Relaxed structures from a DFT study of interstitial N in AlN (P63mc)

They can include metastable forms, forms that only their symmetry keeps from distorting, and reference structures, such as a clean host or a free molecule. Many lattices were held, and may come from another functional. Learned potentials proposed many of the starting structures, and made any amorphous part.

A supercell with the defect (80 Al and 81 N atoms, charge +2, net moment 1 μB), relaxed in HSE06:
161
Lattice="-12.4285 0 0 6.2142 -5.3817 9.9579 -1.5536 13.4542 0" pbc="T T T"
Al -4.659 4.483 0.008
Al -6.209 7.178 0.007
N -11.032 -0.344 1.628
N -7.77 -0.901 1.897
N -4.659 -0.885 1.888
N -1.55 -0.907 1.894
N -6.214 1.787 1.897
N -3.099 1.79 1.896
N -9.273 1.873 1.88
N -0.037 1.886 1.888
N -10.871 4.489 1.897
N -7.735 4.511 1.9
N -4.661 4.477 1.909
N -1.577 4.509 1.888
N -9.302 7.145 1.901
N -3.129 7.143 1.901
N -6.205 7.183 1.915
N 0.001 7.16 1.894
N -10.846 9.795 1.887
N -1.589 9.771 1.879
N -7.763 9.867 1.91
N -4.663 9.869 1.91
N -12.406 12.033 2.091
Al -7.76 0.908 2.494
Al -4.655 0.906 2.485
Al -1.549 0.909 2.491
Al -6.206 3.58 2.486
Al -3.106 3.587 2.485
Al -9.28 3.665 2.482
Al -0.036 3.671 2.489
Al -10.872 6.279 2.485
Al -7.742 6.285 2.505
Al -4.672 6.261 2.505
Al -1.563 6.284 2.485
Al -9.286 8.912 2.481
Al -3.148 8.904 2.483
Al 0.001 8.932 2.491
Al -6.211 8.966 2.505
Al -7.734 11.667 2.48
Al -4.691 11.667 2.48
Al -10.864 1.326 2.571
Al -1.812 11.438 2.58
Al -10.614 11.462 2.611
N -9.301 -1.807 4.427
N -6.213 -1.783 4.377
N -3.098 -1.784 4.376
N -0.001 -1.808 4.397
N -7.769 0.898 4.388
N -4.655 0.898 4.384
N -1.542 0.898 4.384
N 1.558 0.911 4.37
N -9.322 3.59 4.379
N -6.212 3.58 4.384
N -3.098 3.585 4.383
N 0.003 3.595 4.385
N -7.756 6.284 4.426
N -4.668 6.28 4.426
N -1.55 6.279 4.384
N 1.554 6.279 4.383
N -9.324 8.971 4.38
N -6.211 8.967 4.426
N -3.1 8.97 4.381
N 0.003 8.968 4.389
Al -7.745 -0.879 5.008
Al -4.655 -0.889 4.976
Al -1.561 -0.88 4.996
Al 1.559 -0.893 4.986
Al -9.3 1.805 4.999
Al -6.206 1.791 4.977
Al -3.103 1.794 4.975
Al -0.015 1.81 4.998
Al -7.761 4.469 4.968
Al -4.655 4.464 4.965
Al -1.555 4.488 4.982
Al 1.555 4.49 4.98
Al -9.332 7.177 4.968
Al -6.21 7.176 5.014
Al -3.094 7.174 4.97
Al 0.001 7.167 4.979
Al -1.545 9.837 5.008
Al 1.552 9.836 5.015
Al -7.779 9.88 4.962
Al -4.643 9.88 4.962
N -6.236 -3.563 6.856
N -3.079 -3.562 6.856
N 0.007 -3.588 6.889
N 3.106 -3.59 6.895
N -7.771 -0.888 6.888
N -4.655 -0.897 6.872
N -1.54 -0.889 6.879
N 1.555 -0.894 6.867
N -6.212 1.786 6.875
N -3.098 1.785 6.873
N 0.007 1.797 6.881
N 3.103 1.787 6.881
N -7.774 4.452 6.862
N -4.652 4.455 6.863
N -1.55 4.484 6.88
N 1.555 4.486 6.877
N -9.343 7.185 6.863
N -3.084 7.183 6.865
N 0.001 7.178 6.878
N -6.214 7.179 7.026
Al -7.851 6.225 7.402
Al -4.578 6.227 7.407
Al -6.211 9.077 7.383
Al -6.216 -1.771 7.466
Al -3.094 -1.769 7.465
Al 0.006 -1.791 7.476
Al 3.107 -1.79 7.474
Al -7.766 0.904 7.475
Al -4.654 0.899 7.464
Al -1.545 0.903 7.474
Al 1.551 0.895 7.478
Al -6.211 3.573 7.459
Al -3.092 3.57 7.465
Al 0.003 3.59 7.474
Al 3.093 3.573 7.469
Al -1.539 6.276 7.469
Al 1.541 6.277 7.468
Al -3.099 8.974 7.468
Al 0.002 8.966 7.481
Al 3.106 8.974 7.47
Al -6.222 7.193 9.249
N -4.656 -4.42 9.297
N -7.795 6.253 9.317
N -4.642 6.263 9.326
N -1.557 -4.487 9.369
N 1.557 -4.484 9.372
N 4.672 -4.486 9.371
N -6.214 -1.774 9.36
N -3.097 -1.773 9.362
N 0.005 -1.795 9.371
N 3.107 -1.793 9.369
N -4.655 0.904 9.365
N -1.543 0.904 9.368
N 1.55 0.891 9.371
N 4.658 0.906 9.368
N -6.212 3.588 9.362
N -3.099 3.584 9.367
N 0.002 3.589 9.373
N 3.097 3.579 9.365
N -1.556 6.279 9.372
N 1.556 6.279 9.37
Al -6.223 -3.557 9.938
Al -3.089 -3.559 9.932
Al -4.657 -0.886 9.949
Al 4.654 -0.885 9.949
Al -4.655 4.466 9.937
Al 4.654 4.458 9.932
Al -3.107 7.176 9.944
Al 0.001 7.179 9.947
Al 3.108 7.175 9.942
Al 0.005 -3.587 9.956
Al 3.109 -3.585 9.956
Al -1.538 -0.883 9.954
Al -6.212 1.789 9.951
Al -3.098 1.786 9.953
Al 3.099 1.784 9.957
Al -1.549 4.482 9.956
Al 1.551 4.483 9.957
